Relaxed structures from a DFT study of the aqueous oxidation of the Si-Ge bond of SiF3-GeH3 (a cluster model of SiGe) by peracetic acid; 3 further explicit waters, multistep oxidation

They can include metastable forms and fragments. Learned potentials proposed many of the starting structures.

The reactants' complex (2 C, 3 F, 1 Ge, 13 H, 6 O and 1 Si atoms, singlet), relaxed in B3LYP-D4 in a continuum of water:
26
pbc="F F F"
F 2.88 -1.894 1.113
Si 1.896 -1.246 -0.001
F 1.004 -0.269 0.909
F 1.006 -2.521 -0.402
Ge 3.237 -0.249 -1.684
O -2.254 -0.675 -0.507
O -1.841 -1.396 0.655
C -1.75 -0.625 1.76
C -1.365 -1.454 2.947
O -1.972 0.569 1.771
O 0.06 -0.255 -1.677
O -2.189 2.578 -0.167
O 0.072 2.411 -1.675
H 2.952 1.259 -1.69
H 2.873 -0.878 -3.035
H 4.715 -0.513 -1.35
H -1.373 -0.538 -0.987
H -2.257 -1.57 3.584
H -0.998 -2.445 2.653
H -0.6 -0.912 3.519
H 0.114 0.741 -1.743
H 0.103 -0.587 -2.587
H -2.156 1.819 0.457
H -2.267 3.362 0.397
H -0.719 2.554 -1.094
H 0.829 2.736 -1.165

The products' complex (2 C, 3 F, 1 Ge, 13 H, 6 O and 1 Si atoms, singlet), relaxed in B3LYP-D4 in a continuum of water:
26
pbc="F F F"
F -0.566 3.046 1.546
Si 0.579 2.224 0.729
F 1.063 2.725 -0.741
F 1.79 3.119 1.468
Ge 2.596 0.364 2.244
O 1.082 0.77 1.282
O -0.247 -0.213 -2.083
C -0.19 -1.439 -2.229
C 0.049 -2.079 -3.565
O -0.321 -2.291 -1.241
O -2.795 0.36 1.272
O -0.583 -1.402 1.148
O -0.847 1.439 -0.171
H 3.797 0.839 1.418
H 2.514 -1.163 2.356
H 2.475 1.069 3.601
H 0.042 -0.64 1.227
H -0.721 -2.842 -3.754
H 1.023 -2.594 -3.543
H 0.045 -1.327 -4.362
H -3.645 0.255 0.815
H -3.006 0.797 2.113
H -1.462 -0.987 1.265
H -0.446 -1.856 -0.316
H -0.618 0.735 -0.858
H -1.607 1.089 0.379

An intermediate (2 C, 3 F, 1 Ge, 13 H, 6 O and 1 Si atoms, singlet), relaxed in B3LYP-D4 in a continuum of water:
26
pbc="F F F"
F 2.626 2.652 1.586
Si 1.282 1.723 1.142
F 1.665 0.578 2.254
F 0.242 2.796 1.815
Ge 2.006 1.756 -1.156
O -0.073 0.698 0.524
O -0.981 0.238 1.567
C -0.925 -1.086 1.767
C -1.833 -1.493 2.889
O -0.219 -1.847 1.13
O -0.668 -1.052 -2.893
O -1.806 0.742 -1.565
O 1.033 -1.922 -1.282
H 0.895 1.599 -2.21
H 2.76 3.071 -1.453
H 3.01 0.599 -1.373
H -1.173 0.851 -0.811
H -1.2 -1.795 3.738
H -2.496 -0.677 3.201
H -2.42 -2.367 2.569
H -1.296 -1.767 -3.095
H 0.066 -1.434 -2.23
H -1.803 1.591 -2.034
H -1.186 -0.291 -2.377
H 0.653 -1.774 -0.382
H 1.843 -1.388 -1.322

An intermediate (2 C, 3 F, 1 Ge, 13 H, 6 O and 1 Si atoms, singlet), relaxed in B3LYP-D4 in a continuum of water:
26
pbc="F F F"
F 0.8 -2.358 -2.062
Si 1.176 -0.886 -1.304
F 2.005 -0.383 -2.665
F 1.367 0.743 -0.67
Ge 2.967 -1.786 0.052
O 0.046 -1.285 0.087
O -1.331 -0.863 -0.134
C -1.457 -0.307 -1.312
C -2.812 0.171 -1.669
O -0.456 -0.206 -2.047
O 0.288 -0.51 2.714
O 0.476 1.725 1.526
O -1.91 2.581 1.127
H 2.674 -3.193 0.636
H 3.348 -0.904 1.27
H 4.278 -1.952 -0.763
H 0.402 0.872 2.111
H -2.761 1.262 -1.82
H -3.538 -0.07 -0.884
H -3.105 -0.291 -2.624
H 0.833 1.396 0.648
H 1.122 -0.783 3.128
H -0.473 2.078 1.357
H 0.253 -0.987 1.852
H -1.983 3.545 1.221
H -2.212 2.392 0.223

A reactant or product on its own (3 F, 1 Ge, 3 H, 1 O and 1 Si atoms, singlet), relaxed in B3LYP-D4 in a continuum of water:
9
pbc="F F F"
F -2.508 -0.255 0.369
Si -1.379 0.412 -0.533
F -1.337 -0.449 -1.872
F -1.944 1.841 -0.943
O 0.01 0.53 0.187
Ge 1.552 -0.384 0.629
H 1.47 -0.533 2.15
H 1.467 -1.709 -0.135
H 2.667 0.546 0.148
